Relaxed surfaces of HfPt3 (P63/mmc)

Miller indices refer to the conventional cell with roughly a = 5.7 Å, c = 9.3 Å. A slab's termination, or an adsorbate's site, needn't be the most stable one. Unless it was free, the lattice is the bulk crystal's, which may come from another functional.

A (0001) slab (8 Hf and 24 Pt atoms), relaxed in r2SCAN with the first 16 atoms held:
32
Lattice="5.6667 0 0 -2.8333 4.9075 0 0 0 31.2009" pbc="T T F"
Hf 0 0 12.129
Pt 2.833 0 12.129
Pt -1.417 2.454 12.129
Pt 1.417 2.454 12.129
Hf 2.833 1.636 14.443
Pt 0 1.665 14.443
Pt -1.392 4.075 14.443
Pt 1.392 4.075 14.443
Hf 0 0 16.758
Pt 2.833 0 16.758
Pt -1.417 2.454 16.758
Pt 1.417 2.454 16.758
Pt 1.442 0.832 19.072
Pt 4.225 0.832 19.072
Pt 2.833 3.243 19.072
Hf 0 3.272 19.072
Pt -1.383 2.473 7.486
Pt 1.383 2.473 7.486
Pt 0 4.869 7.486
Hf 0 0 7.639
Hf 0 3.272 9.679
Pt 1.436 0.829 9.835
Pt 4.231 0.829 9.835
Pt 2.833 3.249 9.835
Hf 0 0 21.438
Pt -1.412 2.456 21.385
Pt 1.412 2.456 21.385
Pt 0 4.903 21.385
Hf 2.833 1.636 23.625
Pt 0 1.6 23.681
Pt -1.448 4.108 23.681
Pt 1.448 4.108 23.681

A (10-10) slab (12 Hf and 36 Pt atoms), relaxed in r2SCAN with the first 16 atoms held:
48
Lattice="5.6667 0 0 0 9.2577 0 0 0 28.9189" pbc="T T F"
Hf 0 2.314 12.407
Pt 2.833 2.314 12.436
Pt 1.417 0 13.225
Pt 4.25 0 13.225
Pt 1.417 4.629 13.225
Pt 4.25 4.629 13.225
Pt 0 6.943 14.015
Hf 2.833 6.943 14.043
Pt 1.442 2.314 14.847
Pt 4.225 2.314 14.847
Hf 0 0 15.679
Pt 2.833 0 15.679
Hf 0 4.629 15.679
Pt 2.833 4.629 15.679
Pt 1.442 6.943 16.511
Pt 4.225 6.943 16.511
Pt 0 2.314 7.714
Hf 2.833 2.314 7.703
Pt 1.435 4.651 8.327
Pt 4.231 4.651 8.327
Pt 1.435 9.236 8.327
Pt 4.231 9.236 8.327
Pt 2.833 6.943 8.877
Hf 0 6.943 9.099
Pt 1.425 2.314 10.017
Pt 4.242 2.314 10.017
Hf 2.833 4.685 10.677
Hf 2.833 9.201 10.677
Pt 0 4.645 10.788
Pt 0 9.242 10.788
Pt 1.387 6.943 11.59
Pt 4.279 6.943 11.59
Pt 0 2.314 17.329
Hf 2.833 2.314 17.442
Pt 1.413 0.014 18.119
Pt 4.254 0.014 18.119
Pt 1.413 4.615 18.119
Pt 4.254 4.615 18.119
Pt 2.833 6.943 18.874
Hf 0 6.943 19.064
Pt 1.378 2.314 19.825
Pt 4.288 2.314 19.825
Hf 2.833 4.671 20.473
Hf 2.833 9.216 20.473
Pt 0 4.657 20.625
Pt 0 9.229 20.625
Pt 1.391 6.943 21.363
Pt 4.276 6.943 21.363

A (10-11) slab (12 Hf and 36 Pt atoms), relaxed in r2SCAN with the first 16 atoms held:
48
Lattice="5.6667 0 0 2.8333 10.478 0 0 0 26.5752" pbc="T T F"
Pt 1.392 3.446 11.836
Pt 4.275 3.446 11.836
Pt 1.417 0.642 12.185
Pt 4.25 0.642 12.185
Hf 2.833 5.881 12.185
Pt 5.667 5.881 12.185
Pt 4.275 8.316 12.533
Pt 7.058 8.316 12.533
Hf 2.833 2.304 13.991
Pt 5.667 2.317 13.966
Pt 1.417 4.732 14.353
Pt 4.25 4.732 14.353
Hf 2.833 9.971 14.353
Pt 5.667 9.971 14.353
Pt 2.833 7.146 14.739
Hf 5.667 7.16 14.714
Pt 4.231 5.813 7.594
Pt 7.102 5.813 7.594
Pt 2.833 8.236 7.847
Pt 1.414 2.95 7.918
Pt 4.253 2.95 7.918
Hf 5.667 8.213 7.977
Pt 1.371 0.13 8.168
Pt 4.295 0.13 8.168
Hf 5.667 4.578 9.542
Pt 2.833 4.626 9.661
Hf 2.833 1.801 9.942
Pt 5.667 1.772 10.016
Pt 4.243 7.043 10.053
Pt 7.091 7.043 10.053
Hf 2.833 9.489 10.262
Pt 5.667 9.444 10.425
Pt 1.423 1.14 16.156
Pt 4.244 1.14 16.156
Pt 2.833 3.593 16.539
Hf 5.667 3.52 16.583
Pt 4.249 8.833 16.555
Pt 7.084 8.833 16.555
Pt 4.228 6.039 16.892
Pt 7.105 6.039 16.892
Pt 2.833 0.033 18.252
Hf 2.833 10.471 18.35
Hf 5.667 7.687 18.624
Pt 1.39 2.437 18.73
Pt 4.277 2.437 18.73
Pt 2.833 7.664 18.703
Pt 5.667 4.796 18.958
Hf 2.833 4.86 18.953

A (20-21) slab (20 Hf and 60 Pt atoms), relaxed in r2SCAN with the first 26 atoms held:
80
Lattice="5.6667 0 0 2.8333 19.1546 0 0 0 26.8592" pbc="T T F"
Pt 1.392 5.241 11.269
Pt 4.275 5.241 11.269
Hf 5.667 14.822 11.255
Pt 1.417 2.588 12.244
Pt 4.25 2.588 12.244
Hf 2.833 12.166 12.244
Pt 5.667 12.166 12.244
Hf 5.667 9.509 13.232
Pt 4.275 19.09 13.218
Pt 7.058 19.09 13.218
Pt 2.833 9.502 13.26
Pt 1.417 7.063 13.43
Pt 4.25 7.063 13.43
Hf 2.833 16.64 13.43
Pt 5.667 16.64 13.43
Hf 2.833 4.616 13.627
Pt 5.667 4.623 13.599
Pt 4.275 14.19 13.641
Pt 7.058 14.19 13.641
Pt 2.833 1.96 14.616
Hf 5.667 1.96 14.616
Pt 4.25 11.537 14.616
Pt 7.083 11.537 14.616
Pt 1.442 8.884 15.59
Pt 4.225 8.884 15.59
Hf 5.667 18.458 15.604
Pt 1.423 3.863 7.668
Pt 4.244 3.863 7.668
Pt 1.372 1.132 8.475
Pt 4.295 1.132 8.475
Pt 2.833 5.986 8.614
Pt 1.436 8.309 8.693
Pt 4.23 8.309 8.693
Pt 5.667 10.714 8.669
Hf 2.833 10.771 8.672
Pt 2.833 17.919 8.696
Hf 5.667 17.921 8.809
Hf 5.667 5.861 8.887
Pt 4.244 15.505 8.996
Pt 7.089 15.505 8.996
Hf 2.833 3.231 9.847
Pt 4.251 12.825 9.79
Pt 7.083 12.825 9.79
Pt 5.667 3.202 9.895
Hf 5.667 0.555 10.759
Pt 2.833 0.553 10.909
Pt 4.251 10.141 10.905
Pt 7.082 10.141 10.905
Hf 2.833 7.656 10.952
Pt 5.667 7.678 11.072
Pt 4.237 17.271 11.104
Pt 7.096 17.271 11.104
Pt 2.833 14.785 11.251
Pt 2.833 18.457 15.615
Pt 2.833 6.425 15.807
Pt 4.249 16.034 15.785
Pt 7.084 16.034 15.785
Hf 5.667 6.392 15.865
Pt 5.667 13.584 15.928
Pt 1.422 3.977 15.989
Pt 4.245 3.977 15.989
Hf 2.833 13.564 16.086
Pt 1.42 1.342 16.96
Pt 4.247 1.342 16.96
Hf 5.667 10.933 16.992
Pt 2.833 10.758 17.166
Pt 5.667 8.138 17.893
Hf 2.833 8.186 17.893
Hf 5.667 15.332 18.044
Pt 4.236 17.815 17.993
Pt 7.098 17.815 17.993
Pt 1.388 5.792 18.211
Pt 4.278 5.792 18.211
Pt 2.833 15.358 18.197
Pt 2.833 3.332 18.287
Pt 4.195 12.931 18.297
Pt 7.138 12.931 18.297
Hf 5.667 3.338 18.364
Hf 2.833 0.688 19.15
Pt 5.667 0.784 19.252
